Relaxed crystal structures

NO3Br (P212121), relaxed in r2SCAN+rVV10:
{"group": "P2_12_12_1", "cell": {"a": 4.032, "b": 6.572, "c": 11.555}, "sites": [["N", "4a", 0.1706, 0.0132, 0.4692], ["Br", "4a", 0.2371, 0.0238, 0.2302], ["O", "4a", 0.0269, 0.0747, 0.5578], ["O", "4a", 0.0313, 0.0981, 0.3737], ["O", "4a", 0.1021, 0.1026, 0.9631]]}

TbO(NO3) (Aem2), relaxed in r2SCAN+rVV10:
{"group": "Aem2", "cell": {"a": 9.495, "b": 5.46, "c": 5.572}, "sites": [["Tb", "4c", 0.1203, 0.25, 0], ["N", "4c", 0.3485, 0.25, 0.375], ["O", "4a", 0, 0, 0.2407], ["O", "4c", 0.4534, 0.25, 0.4917], ["O", "8d", 0.2865, 0.0525, 0.3045]]}

TbO(NO3) (P-421m), relaxed in r2SCAN+rVV10:
{"group": "P-42_1m", "cell": {"a": 3.922, "c": 9.752}, "sites": [["Tb", "2c", 0, 0.5, 0.1128], ["O", "2a", 0, 0, 0], ["N", "2c", 0, 0.5, 0.653], ["O", "2c", 0, 0.5, 0.5305], ["O", "4e", 0.1948, 0.6948, 0.7234]]}
